Relaxed structures from a DFT study of the reaction SiH3(g) + H* → SiH4(g) (abstraction by a radical) at a surface Si atom at a step's edge on H-covered Si(001)-2×1 with unrebonded SB steps

They can include metastable forms and reference structures, such as a clean host or a free molecule. Learned potentials proposed many of the starting structures, and made any amorphous part.

A slab (H103Si205, net moment 1 μB), relaxed in r2SCAN+rVV10 with the first 128 atoms held:
308
Lattice="15.3748 0 0 0 30.7495 0 0 0 25" pbc="T T F"
H 1.922 0.789 6
H 5.766 0.789 6
H 9.609 0.789 6
H 13.453 0.789 6
H 1.922 3.055 6
H 5.766 3.055 6
H 9.609 3.055 6
H 13.453 3.055 6
H 1.922 4.633 6
H 5.766 4.633 6
H 9.609 4.633 6
H 13.453 4.633 6
H 1.922 6.899 6
H 5.766 6.899 6
H 9.609 6.899 6
H 13.453 6.899 6
H 1.922 8.476 6
H 5.766 8.476 6
H 9.609 8.476 6
H 13.453 8.476 6
H 1.922 10.742 6
H 5.766 10.742 6
H 9.609 10.742 6
H 13.453 10.742 6
H 1.922 12.32 6
H 5.766 12.32 6
H 9.609 12.32 6
H 13.453 12.32 6
H 1.922 14.586 6
H 5.766 14.586 6
H 9.609 14.586 6
H 13.453 14.586 6
H 1.922 16.164 6
H 5.766 16.164 6
H 9.609 16.164 6
H 13.453 16.164 6
H 1.922 18.43 6
H 5.766 18.43 6
H 9.609 18.43 6
H 13.453 18.43 6
H 1.922 20.007 6
H 5.766 20.007 6
H 9.609 20.007 6
H 13.453 20.007 6
H 1.922 22.273 6
H 5.766 22.273 6
H 9.609 22.273 6
H 13.453 22.273 6
H 1.922 23.851 6
H 5.766 23.851 6
H 9.609 23.851 6
H 13.453 23.851 6
H 1.922 26.117 6
H 5.766 26.117 6
H 9.609 26.117 6
H 13.453 26.117 6
H 1.922 27.695 6
H 5.766 27.695 6
H 9.609 27.695 6
H 13.453 27.695 6
H 1.922 29.961 6
H 5.766 29.961 6
H 9.609 29.961 6
H 13.453 29.961 6
Si 1.922 1.922 6.968
Si 5.766 1.922 6.968
Si 9.609 1.922 6.968
Si 13.453 1.922 6.968
Si 1.922 5.766 6.968
Si 5.766 5.766 6.968
Si 9.609 5.766 6.968
Si 13.453 5.766 6.968
Si 1.922 9.609 6.968
Si 5.766 9.609 6.968
Si 9.609 9.609 6.968
Si 13.453 9.609 6.968
Si 1.922 13.453 6.968
Si 5.766 13.453 6.968
Si 9.609 13.453 6.968
Si 13.453 13.453 6.968
Si 1.922 17.297 6.968
Si 5.766 17.297 6.968
Si 9.609 17.297 6.968
Si 13.453 17.297 6.968
Si 1.922 21.14 6.968
Si 5.766 21.14 6.968
Si 9.609 21.14 6.968
Si 13.453 21.14 6.968
Si 1.922 24.984 6.968
Si 5.766 24.984 6.968
Si 9.609 24.984 6.968
Si 13.453 24.984 6.968
Si 1.922 28.828 6.968
Si 5.766 28.828 6.968
Si 9.609 28.828 6.968
Si 13.453 28.828 6.968
Si 0 1.922 8.327
Si 3.844 1.922 8.327
Si 7.687 1.922 8.327
Si 11.531 1.922 8.327
Si 0 5.766 8.327
Si 3.844 5.766 8.327
Si 7.687 5.766 8.327
Si 11.531 5.766 8.327
Si 0 9.609 8.327
Si 3.844 9.609 8.327
Si 7.687 9.609 8.327
Si 11.531 9.609 8.327
Si 0 13.453 8.327
Si 3.844 13.453 8.327
Si 7.687 13.453 8.327
Si 11.531 13.453 8.327
Si 0 17.297 8.327
Si 3.844 17.297 8.327
Si 7.687 17.297 8.327
Si 11.531 17.297 8.327
Si 0 21.14 8.327
Si 3.844 21.14 8.327
Si 7.687 21.14 8.327
Si 11.531 21.14 8.327
Si 0 24.984 8.327
Si 3.844 24.984 8.327
Si 7.687 24.984 8.327
Si 11.531 24.984 8.327
Si 0 28.828 8.327
Si 3.844 28.828 8.327
Si 7.687 28.828 8.327
Si 11.531 28.828 8.327
Si 0 0.002 9.624
Si 3.844 0.002 9.624
Si 7.687 0.002 9.624
Si 11.531 0.002 9.624
Si -0.001 7.685 9.623
Si 3.842 7.686 9.625
Si 7.686 7.687 9.627
Si 11.531 7.686 9.625
Si 0 3.844 9.745
Si 3.842 3.843 9.745
Si 7.688 3.844 9.746
Si 11.531 3.843 9.745
Si 3.86 11.514 9.714
Si 7.67 11.514 9.714
Si 11.55 11.514 9.713
Si 15.358 11.513 9.713
Si 3.866 15.371 9.688
Si 7.666 15.371 9.687
Si 11.554 15.373 9.684
Si 15.354 15.372 9.684
Si 3.878 19.218 9.683
Si 7.653 19.218 9.683
Si 11.565 19.218 9.682
Si 15.341 19.218 9.682
Si 3.864 23.065 9.687
Si 7.667 23.065 9.687
Si 11.551 23.065 9.687
Si 15.355 23.065 9.687
Si 3.861 26.923 9.714
Si 7.67 26.923 9.714
Si 11.548 26.923 9.715
Si 15.358 26.923 9.714
Si 1.922 0.021 10.932
Si 5.765 0.006 10.932
Si 9.609 0.021 10.932
Si 13.453 0.006 10.932
Si 1.92 7.666 10.931
Si 5.766 7.679 10.938
Si 9.607 7.666 10.937
Si 13.453 7.681 10.932
Si 9.611 11.449 11.048
Si 1.921 15.332 10.989
Si 9.612 15.334 10.988
Si 1.922 19.218 10.954
Si 9.609 19.219 10.954
Si 1.922 23.109 10.995
Si 9.609 23.109 10.995
Si 1.921 11.444 11.051
Si 5.765 11.521 11.14
Si 13.454 11.518 11.139
Si 5.766 15.38 11.107
Si 13.454 15.386 11.099
Si 5.766 19.216 11.126
Si 13.453 19.219 11.124
Si 5.766 23.05 11.1
Si 13.453 23.051 11.1
Si 5.766 26.918 11.14
Si 13.453 26.919 11.14
Si 1.922 26.994 11.052
Si 9.609 26.994 11.052
Si 1.921 3.843 11.153
Si 5.764 3.842 11.15
Si 9.611 3.843 11.153
Si 13.453 3.844 11.151
Si 1.919 13.388 12.326
Si 9.615 13.393 12.324
Si 1.922 17.286 12.268
Si 9.61 17.288 12.268
Si 1.922 21.15 12.268
Si 9.609 21.151 12.268
Si 1.922 25.054 12.334
Si 9.609 25.055 12.335
Si 1.922 1.831 12.416
Si 5.765 1.824 12.411
Si 9.609 1.831 12.416
Si 13.453 1.825 12.411
Si 1.92 5.856 12.415
Si 5.762 5.857 12.414
Si 9.612 5.853 12.418
Si 13.453 5.862 12.411
Si 1.919 9.488 12.396
Si 5.758 9.511 12.411
Si 9.615 9.499 12.399
Si 13.454 9.502 12.406
Si 1.922 28.949 12.399
Si 5.766 28.934 12.408
Si 9.609 28.949 12.399
Si 13.453 28.935 12.407
Si 5.767 13.473 12.508
Si 13.454 13.481 12.494
Si 5.766 17.291 12.525
Si 13.454 17.295 12.52
Si 5.766 21.141 12.522
Si 13.453 21.142 12.522
Si 5.766 24.955 12.496
Si 13.453 24.956 12.496
Si -0.001 1.21 13.629
Si 3.844 1.21 13.629
Si 7.686 1.21 13.628
Si 11.532 1.21 13.629
Si -0.001 6.478 13.628
Si 3.841 6.477 13.629
Si 7.686 6.469 13.628
Si 11.533 6.479 13.629
Si 0 8.889 13.623
Si 3.836 8.889 13.625
Si 7.688 8.871 13.573
Si 11.534 8.891 13.624
Si 0 29.548 13.624
Si 3.843 29.548 13.624
Si 7.688 29.548 13.624
Si 11.531 29.548 13.624
Si 0.071 13.48 13.765
Si 3.762 13.478 13.766
Si 7.774 13.479 13.765
Si 11.461 13.481 13.764
Si 0.11 17.297 13.761
Si 3.732 17.293 13.764
Si 7.8 17.293 13.763
Si 11.422 17.298 13.76
Si 0.111 21.138 13.761
Si 3.733 21.137 13.762
Si 7.798 21.137 13.762
Si 11.421 21.139 13.761
Si 0.071 24.956 13.769
Si 3.773 24.955 13.769
Si 7.758 24.955 13.769
Si 11.46 24.956 13.769
H 3.707 12.25 14.621
H 7.837 12.249 14.617
H 0.091 12.26 14.632
H 11.438 12.261 14.631
H 0.088 26.173 14.641
H 3.757 26.172 14.641
H 7.774 26.172 14.641
H 11.444 26.173 14.64
H 3.847 1.738 15.025
H 7.684 1.738 15.025
H 11.534 1.738 15.025
H 15.371 1.738 15.025
H 7.683 5.948 15.026
H 15.371 5.949 15.025
H 3.842 5.951 15.026
H 11.537 5.952 15.027
H 0.008 9.42 15.018
H 3.819 9.416 15.02
H 11.527 9.421 15.019
Si 0.713 15.386 14.996
Si 3.123 15.383 15
Si 8.41 15.384 15
Si 10.82 15.387 14.995
Si 0.718 19.217 14.979
Si 3.125 19.216 14.98
Si 8.407 19.216 14.98
Si 10.814 19.218 14.979
Si 0.716 23.048 14.996
Si 3.128 23.047 14.996
Si 8.404 23.048 14.996
Si 10.815 23.049 14.996
H 0.008 29.018 15.019
H 3.836 29.018 15.019
H 7.695 29.018 15.019
H 11.523 29.018 15.019
H 5.849 10.976 15.838
H 5.777 13.36 16.263
H 0.174 15.403 16.388
H 3.658 15.4 16.393
H 7.875 15.401 16.393
H 11.36 15.405 16.387
H 0.181 19.217 16.372
H 3.661 19.217 16.373
H 7.871 19.217 16.373
H 11.351 19.218 16.372
H 0.18 23.03 16.389
H 3.664 23.03 16.389
H 7.868 23.03 16.389
H 11.351 23.03 16.389
Si 5.754 12.015 16.89
H 4.485 11.852 17.641
H 6.906 11.894 17.815

A slab (H103Si205, net moment 1 μB), relaxed in r2SCAN+rVV10 with the first 128 atoms held:
308
Lattice="15.3748 0 0 0 30.7495 0 0 0 25" pbc="T T F"
H 1.922 0.789 6
H 5.766 0.789 6
H 9.609 0.789 6
H 13.453 0.789 6
H 1.922 3.055 6
H 5.766 3.055 6
H 9.609 3.055 6
H 13.453 3.055 6
H 1.922 4.633 6
H 5.766 4.633 6
H 9.609 4.633 6
H 13.453 4.633 6
H 1.922 6.899 6
H 5.766 6.899 6
H 9.609 6.899 6
H 13.453 6.899 6
H 1.922 8.476 6
H 5.766 8.476 6
H 9.609 8.476 6
H 13.453 8.476 6
H 1.922 10.742 6
H 5.766 10.742 6
H 9.609 10.742 6
H 13.453 10.742 6
H 1.922 12.32 6
H 5.766 12.32 6
H 9.609 12.32 6
H 13.453 12.32 6
H 1.922 14.586 6
H 5.766 14.586 6
H 9.609 14.586 6
H 13.453 14.586 6
H 1.922 16.164 6
H 5.766 16.164 6
H 9.609 16.164 6
H 13.453 16.164 6
H 1.922 18.43 6
H 5.766 18.43 6
H 9.609 18.43 6
H 13.453 18.43 6
H 1.922 20.007 6
H 5.766 20.007 6
H 9.609 20.007 6
H 13.453 20.007 6
H 1.922 22.273 6
H 5.766 22.273 6
H 9.609 22.273 6
H 13.453 22.273 6
H 1.922 23.851 6
H 5.766 23.851 6
H 9.609 23.851 6
H 13.453 23.851 6
H 1.922 26.117 6
H 5.766 26.117 6
H 9.609 26.117 6
H 13.453 26.117 6
H 1.922 27.695 6
H 5.766 27.695 6
H 9.609 27.695 6
H 13.453 27.695 6
H 1.922 29.961 6
H 5.766 29.961 6
H 9.609 29.961 6
H 13.453 29.961 6
Si 1.922 1.922 6.968
Si 5.766 1.922 6.968
Si 9.609 1.922 6.968
Si 13.453 1.922 6.968
Si 1.922 5.766 6.968
Si 5.766 5.766 6.968
Si 9.609 5.766 6.968
Si 13.453 5.766 6.968
Si 1.922 9.609 6.968
Si 5.766 9.609 6.968
Si 9.609 9.609 6.968
Si 13.453 9.609 6.968
Si 1.922 13.453 6.968
Si 5.766 13.453 6.968
Si 9.609 13.453 6.968
Si 13.453 13.453 6.968
Si 1.922 17.297 6.968
Si 5.766 17.297 6.968
Si 9.609 17.297 6.968
Si 13.453 17.297 6.968
Si 1.922 21.14 6.968
Si 5.766 21.14 6.968
Si 9.609 21.14 6.968
Si 13.453 21.14 6.968
Si 1.922 24.984 6.968
Si 5.766 24.984 6.968
Si 9.609 24.984 6.968
Si 13.453 24.984 6.968
Si 1.922 28.828 6.968
Si 5.766 28.828 6.968
Si 9.609 28.828 6.968
Si 13.453 28.828 6.968
Si 0 1.922 8.327
Si 3.844 1.922 8.327
Si 7.687 1.922 8.327
Si 11.531 1.922 8.327
Si 0 5.766 8.327
Si 3.844 5.766 8.327
Si 7.687 5.766 8.327
Si 11.531 5.766 8.327
Si 0 9.609 8.327
Si 3.844 9.609 8.327
Si 7.687 9.609 8.327
Si 11.531 9.609 8.327
Si 0 13.453 8.327
Si 3.844 13.453 8.327
Si 7.687 13.453 8.327
Si 11.531 13.453 8.327
Si 0 17.297 8.327
Si 3.844 17.297 8.327
Si 7.687 17.297 8.327
Si 11.531 17.297 8.327
Si 0 21.14 8.327
Si 3.844 21.14 8.327
Si 7.687 21.14 8.327
Si 11.531 21.14 8.327
Si 0 24.984 8.327
Si 3.844 24.984 8.327
Si 7.687 24.984 8.327
Si 11.531 24.984 8.327
Si 0 28.828 8.327
Si 3.844 28.828 8.327
Si 7.687 28.828 8.327
Si 11.531 28.828 8.327
Si 0 0.002 9.624
Si 3.844 0.002 9.624
Si 7.688 0.002 9.624
Si 11.531 0.002 9.624
Si 0 7.686 9.624
Si 3.844 7.686 9.624
Si 7.687 7.686 9.624
Si 11.531 7.686 9.624
Si 0.001 3.844 9.745
Si 3.843 3.844 9.745
Si 7.688 3.844 9.745
Si 11.53 3.844 9.745
Si 3.861 11.513 9.714
Si 7.671 11.514 9.716
Si 11.547 11.513 9.713
Si 15.358 11.513 9.713
Si 3.863 15.372 9.687
Si 7.667 15.371 9.688
Si 11.547 15.372 9.688
Si 15.354 15.372 9.686
Si 3.879 19.218 9.683
Si 7.654 19.218 9.684
Si 11.566 19.219 9.68
Si 15.343 19.219 9.681
Si 3.864 23.065 9.686
Si 7.667 23.065 9.686
Si 11.552 23.066 9.686
Si 15.355 23.065 9.686
Si 3.861 26.923 9.714
Si 7.67 26.923 9.714
Si 11.548 26.924 9.714
Si 15.358 26.923 9.714
Si 1.922 0.021 10.932
Si 5.766 0.006 10.932
Si 9.609 0.021 10.932
Si 13.453 0.007 10.932
Si 1.922 7.666 10.932
Si 5.766 7.681 10.932
Si 9.609 7.666 10.932
Si 13.453 7.68 10.932
Si 1.921 15.328 10.996
Si 9.606 15.327 11.001
Si 1.923 19.218 10.954
Si 9.611 19.22 10.953
Si 1.922 23.109 10.995
Si 9.61 23.111 10.993
Si 1.921 11.442 11.051
Si 9.609 11.442 11.054
Si 5.765 11.517 11.141
Si 13.453 11.515 11.136
Si 5.764 15.387 11.101
Si 13.451 15.386 11.098
Si 5.765 19.217 11.128
Si 13.454 19.221 11.121
Si 5.765 23.051 11.1
Si 13.454 23.052 11.099
Si 5.766 26.919 11.14
Si 13.453 26.919 11.14
Si 1.922 26.994 11.052
Si 9.609 26.994 11.052
Si 1.922 3.843 11.153
Si 5.765 3.844 11.151
Si 9.609 3.843 11.153
Si 13.453 3.843 11.151
Si 1.919 13.381 12.333
Si 9.608 13.383 12.343
Si 1.923 17.287 12.27
Si 9.611 17.287 12.272
Si 1.922 21.15 12.268
Si 9.612 21.153 12.265
Si 1.922 25.054 12.334
Si 9.61 25.055 12.334
Si 1.922 1.831 12.416
Si 5.766 1.825 12.411
Si 9.609 1.831 12.416
Si 13.453 1.825 12.411
Si 1.922 5.856 12.416
Si 5.765 5.862 12.411
Si 9.609 5.856 12.416
Si 13.453 5.861 12.411
Si 1.922 9.487 12.399
Si 5.765 9.502 12.408
Si 9.609 9.486 12.399
Si 13.453 9.502 12.407
Si 1.922 28.949 12.399
Si 5.766 28.935 12.408
Si 9.609 28.95 12.399
Si 13.453 28.935 12.407
Si 5.758 13.482 12.496
Si 13.451 13.477 12.488
Si 5.762 17.293 12.528
Si 13.453 17.299 12.516
Si 5.765 21.142 12.522
Si 13.454 21.144 12.52
Si 5.766 24.955 12.496
Si 13.453 24.956 12.495
Si -0.001 1.21 13.629
Si 3.845 1.21 13.629
Si 7.687 1.21 13.629
Si 11.532 1.21 13.629
Si -0.001 6.477 13.628
Si 3.844 6.477 13.629
Si 7.687 6.476 13.629
Si 11.532 6.477 13.628
Si 0 8.889 13.623
Si 3.843 8.888 13.624
Si 7.688 8.888 13.624
Si 11.531 8.888 13.624
Si 0.001 29.548 13.624
Si 3.843 29.548 13.624
Si 7.688 29.548 13.624
Si 11.531 29.548 13.624
Si 0.064 13.475 13.762
Si 3.766 13.478 13.772
Si 7.746 13.473 13.773
Si 11.466 13.473 13.768
Si 0.107 17.301 13.756
Si 3.73 17.295 13.772
Si 7.795 17.301 13.766
Si 11.427 17.302 13.759
Si 0.111 21.14 13.76
Si 3.733 21.138 13.763
Si 7.801 21.141 13.757
Si 11.422 21.141 13.759
Si 0.071 24.957 13.768
Si 3.773 24.956 13.769
Si 7.759 24.957 13.768
Si 11.46 24.958 13.768
H 0.081 12.261 14.637
H 3.751 12.259 14.641
H 7.761 12.253 14.64
H 11.454 12.257 14.64
H 0.088 26.174 14.64
H 3.756 26.173 14.641
H 7.775 26.175 14.639
H 11.444 26.176 14.639
Si 8.436 15.383 14.945
H 3.847 1.738 15.025
H 7.684 1.738 15.025
H 11.534 1.738 15.025
H 15.372 1.738 15.025
H 3.847 5.949 15.025
H 7.684 5.948 15.025
H 11.534 5.948 15.025
H 15.371 5.949 15.025
H 0.007 9.419 15.019
H 3.835 9.418 15.019
H 7.695 9.418 15.02
H 11.524 9.418 15.019
Si 0.698 15.386 14.987
Si 3.105 15.383 14.994
Si 10.834 15.386 14.991
Si 0.715 19.219 14.979
Si 3.122 19.219 14.984
Si 8.409 19.225 14.978
Si 10.816 19.221 14.978
Si 0.716 23.049 14.996
Si 3.127 23.049 14.996
Si 8.405 23.05 14.995
Si 10.816 23.051 14.995
H 0.008 29.018 15.019
H 3.836 29.018 15.019
H 7.695 29.018 15.019
H 11.523 29.019 15.019
H 5.818 17.09 16.217
H 0.163 15.404 16.38
H 3.604 15.389 16.4
H 11.363 15.406 16.385
H 0.176 19.218 16.371
H 3.655 19.223 16.379
H 7.876 19.241 16.372
H 11.352 19.223 16.371
H 0.18 23.031 16.388
H 3.663 23.031 16.389
H 7.868 23.029 16.387
H 11.352 23.031 16.388
H 6.102 15.022 17.452
Si 6.095 16.5 17.551
H 7.411 16.978 18.036
H 5.03 16.929 18.491

A slab (H103Si205, net moment 1 μB), relaxed in r2SCAN+rVV10 with the first 128 atoms held:
308
Lattice="15.3748 0 0 0 30.7495 0 0 0 25" pbc="T T F"
H 1.922 0.789 6
H 5.766 0.789 6
H 9.609 0.789 6
H 13.453 0.789 6
H 1.922 3.055 6
H 5.766 3.055 6
H 9.609 3.055 6
H 13.453 3.055 6
H 1.922 4.633 6
H 5.766 4.633 6
H 9.609 4.633 6
H 13.453 4.633 6
H 1.922 6.899 6
H 5.766 6.899 6
H 9.609 6.899 6
H 13.453 6.899 6
H 1.922 8.476 6
H 5.766 8.476 6
H 9.609 8.476 6
H 13.453 8.476 6
H 1.922 10.742 6
H 5.766 10.742 6
H 9.609 10.742 6
H 13.453 10.742 6
H 1.922 12.32 6
H 5.766 12.32 6
H 9.609 12.32 6
H 13.453 12.32 6
H 1.922 14.586 6
H 5.766 14.586 6
H 9.609 14.586 6
H 13.453 14.586 6
H 1.922 16.164 6
H 5.766 16.164 6
H 9.609 16.164 6
H 13.453 16.164 6
H 1.922 18.43 6
H 5.766 18.43 6
H 9.609 18.43 6
H 13.453 18.43 6
H 1.922 20.007 6
H 5.766 20.007 6
H 9.609 20.007 6
H 13.453 20.007 6
H 1.922 22.273 6
H 5.766 22.273 6
H 9.609 22.273 6
H 13.453 22.273 6
H 1.922 23.851 6
H 5.766 23.851 6
H 9.609 23.851 6
H 13.453 23.851 6
H 1.922 26.117 6
H 5.766 26.117 6
H 9.609 26.117 6
H 13.453 26.117 6
H 1.922 27.695 6
H 5.766 27.695 6
H 9.609 27.695 6
H 13.453 27.695 6
H 1.922 29.961 6
H 5.766 29.961 6
H 9.609 29.961 6
H 13.453 29.961 6
Si 1.922 1.922 6.968
Si 5.766 1.922 6.968
Si 9.609 1.922 6.968
Si 13.453 1.922 6.968
Si 1.922 5.766 6.968
Si 5.766 5.766 6.968
Si 9.609 5.766 6.968
Si 13.453 5.766 6.968
Si 1.922 9.609 6.968
Si 5.766 9.609 6.968
Si 9.609 9.609 6.968
Si 13.453 9.609 6.968
Si 1.922 13.453 6.968
Si 5.766 13.453 6.968
Si 9.609 13.453 6.968
Si 13.453 13.453 6.968
Si 1.922 17.297 6.968
Si 5.766 17.297 6.968
Si 9.609 17.297 6.968
Si 13.453 17.297 6.968
Si 1.922 21.14 6.968
Si 5.766 21.14 6.968
Si 9.609 21.14 6.968
Si 13.453 21.14 6.968
Si 1.922 24.984 6.968
Si 5.766 24.984 6.968
Si 9.609 24.984 6.968
Si 13.453 24.984 6.968
Si 1.922 28.828 6.968
Si 5.766 28.828 6.968
Si 9.609 28.828 6.968
Si 13.453 28.828 6.968
Si 0 1.922 8.327
Si 3.844 1.922 8.327
Si 7.687 1.922 8.327
Si 11.531 1.922 8.327
Si 0 5.766 8.327
Si 3.844 5.766 8.327
Si 7.687 5.766 8.327
Si 11.531 5.766 8.327
Si 0 9.609 8.327
Si 3.844 9.609 8.327
Si 7.687 9.609 8.327
Si 11.531 9.609 8.327
Si 0 13.453 8.327
Si 3.844 13.453 8.327
Si 7.687 13.453 8.327
Si 11.531 13.453 8.327
Si 0 17.297 8.327
Si 3.844 17.297 8.327
Si 7.687 17.297 8.327
Si 11.531 17.297 8.327
Si 0 21.14 8.327
Si 3.844 21.14 8.327
Si 7.687 21.14 8.327
Si 11.531 21.14 8.327
Si 0 24.984 8.327
Si 3.844 24.984 8.327
Si 7.687 24.984 8.327
Si 11.531 24.984 8.327
Si 0 28.828 8.327
Si 3.844 28.828 8.327
Si 7.687 28.828 8.327
Si 11.531 28.828 8.327
Si 0 0.002 9.624
Si 3.844 0.001 9.624
Si 7.687 0.002 9.624
Si 11.531 0.002 9.624
Si -0.001 7.686 9.625
Si 3.843 7.686 9.625
Si 7.687 7.686 9.625
Si 11.529 7.687 9.625
Si 0 3.844 9.746
Si 3.842 3.843 9.745
Si 7.688 3.844 9.745
Si 11.53 3.844 9.745
Si 3.857 11.513 9.714
Si 7.668 11.513 9.715
Si 11.533 11.519 9.722
Si 15.354 11.512 9.711
Si 3.873 15.367 9.692
Si 7.666 15.373 9.682
Si 11.56 15.373 9.678
Si 15.356 15.373 9.682
Si 3.882 19.217 9.683
Si 7.655 19.218 9.682
Si 11.567 19.219 9.68
Si 15.345 19.219 9.68
Si 3.865 23.064 9.687
Si 7.668 23.065 9.687
Si 11.551 23.065 9.688
Si 15.355 23.065 9.687
Si 3.861 26.923 9.715
Si 7.671 26.923 9.715
Si 11.548 26.923 9.715
Si 15.357 26.923 9.715
Si 1.922 0.021 10.932
Si 5.765 0.004 10.932
Si 9.609 0.022 10.932
Si 13.453 0.007 10.932
Si 1.921 7.667 10.933
Si 5.765 7.677 10.935
Si 9.607 7.677 10.934
Si 13.451 7.681 10.932
Si 1.916 11.442 11.05
Si 1.922 15.332 10.986
Si 9.613 15.352 10.974
Si 1.925 19.219 10.952
Si 9.612 19.225 10.952
Si 1.923 23.109 10.995
Si 9.609 23.111 10.997
Si 5.763 11.502 11.139
Si 9.591 11.471 11.075
Si 13.448 11.514 11.133
Si 5.78 15.362 11.115
Si 13.456 15.385 11.095
Si 5.77 19.206 11.13
Si 13.457 19.222 11.118
Si 5.767 23.045 11.101
Si 13.453 23.051 11.1
Si 5.766 26.916 11.141
Si 13.453 26.919 11.141
Si 1.922 26.993 11.053
Si 9.609 26.994 11.054
Si 1.921 3.844 11.153
Si 5.765 3.842 11.151
Si 9.609 3.846 11.153
Si 13.452 3.844 11.152
Si 1.905 13.388 12.318
Si 9.588 13.441 12.326
Si 1.926 17.287 12.265
Si 9.619 17.293 12.261
Si 1.924 21.149 12.268
Si 9.61 21.151 12.27
Si 1.922 25.054 12.335
Si 9.608 25.055 12.338
Si 1.922 1.831 12.416
Si 5.765 1.824 12.411
Si 9.609 1.833 12.417
Si 13.453 1.826 12.411
Si 1.92 5.856 12.416
Si 5.764 5.858 12.413
Si 9.608 5.861 12.414
Si 13.451 5.863 12.412
Si 1.92 9.488 12.4
Si 5.764 9.494 12.413
Si 9.604 9.5 12.406
Si 13.451 9.503 12.407
Si 1.921 28.949 12.399
Si 5.766 28.933 12.408
Si 13.453 28.935 12.408
Si 9.609 28.951 12.399
Si 5.771 13.444 12.511
Si 13.446 13.474 12.482
Si 5.772 17.275 12.527
Si 13.463 17.299 12.508
Si 5.768 21.133 12.523
Si 13.455 21.141 12.521
Si 5.766 24.95 12.496
Si 13.453 24.955 12.497
Si -0.001 1.21 13.629
Si 3.844 1.209 13.628
Si 7.687 1.21 13.629
Si 11.532 1.211 13.629
Si 3.842 6.475 13.63
Si 7.685 6.473 13.63
Si 11.529 6.482 13.628
Si 15.372 6.478 13.629
Si 3.84 8.887 13.628
Si 7.688 8.884 13.63
Si 11.528 8.894 13.625
Si 15.373 8.89 13.623
Si 0 29.548 13.624
Si 3.843 29.547 13.624
Si 7.688 29.548 13.624
Si 11.53 29.549 13.624
Si 11.45 13.475 13.744
Si 11.437 17.3 13.747
Si 0.059 13.479 13.76
Si 3.749 13.475 13.751
Si 0.113 17.299 13.753
Si 3.734 17.29 13.762
Si 7.814 17.253 13.757
Si 0.113 21.137 13.76
Si 3.735 21.134 13.761
Si 7.8 21.115 13.764
Si 11.423 21.135 13.761
Si 7.758 24.942 13.771
Si 0.072 24.955 13.769
Si 3.774 24.953 13.769
Si 11.46 24.953 13.771
Si 7.63 13.345 14.013
H 8.29 11.982 14.149
H 0.084 12.26 14.629
H 3.69 12.256 14.617
H 11.41 12.253 14.608
H 0.088 26.172 14.642
H 3.759 26.17 14.642
H 11.444 26.168 14.645
H 7.771 26.151 14.654
H 3.847 1.737 15.025
H 7.683 1.738 15.025
H 11.535 1.739 15.025
H 15.371 1.739 15.025
H 3.843 5.946 15.026
H 7.686 5.941 15.025
H 15.37 5.95 15.025
H 11.531 5.954 15.025
H 0.005 9.42 15.019
H 3.832 9.418 15.023
H 7.694 9.409 15.028
H 11.526 9.422 15.021
Si 0.703 15.386 14.986
Si 3.111 15.38 14.989
Si 8.487 15.36 15.008
Si 10.878 15.384 14.985
Si 0.72 19.215 14.977
Si 3.127 19.213 14.978
Si 8.413 19.183 14.977
Si 10.82 19.209 14.975
Si 0.718 23.047 14.996
Si 3.129 23.045 14.995
Si 8.404 23.03 14.996
Si 10.816 23.043 14.996
H 0.008 29.018 15.019
H 3.835 29.017 15.019
H 7.696 29.018 15.019
H 11.522 29.019 15.019
H 5.839 11.423 15.91
Si 6.519 12.735 16.08
H 0.166 15.406 16.379
H 3.634 15.4 16.385
H 7.983 15.449 16.413
H 11.417 15.403 16.376
H 0.182 19.212 16.369
H 3.663 19.214 16.372
H 7.879 19.189 16.371
H 11.359 19.206 16.368
H 0.182 23.028 16.388
H 3.665 23.029 16.388
H 7.87 23.02 16.39
H 11.351 23.026 16.389
H 5.546 13.739 16.582
H 7.611 12.58 17.079
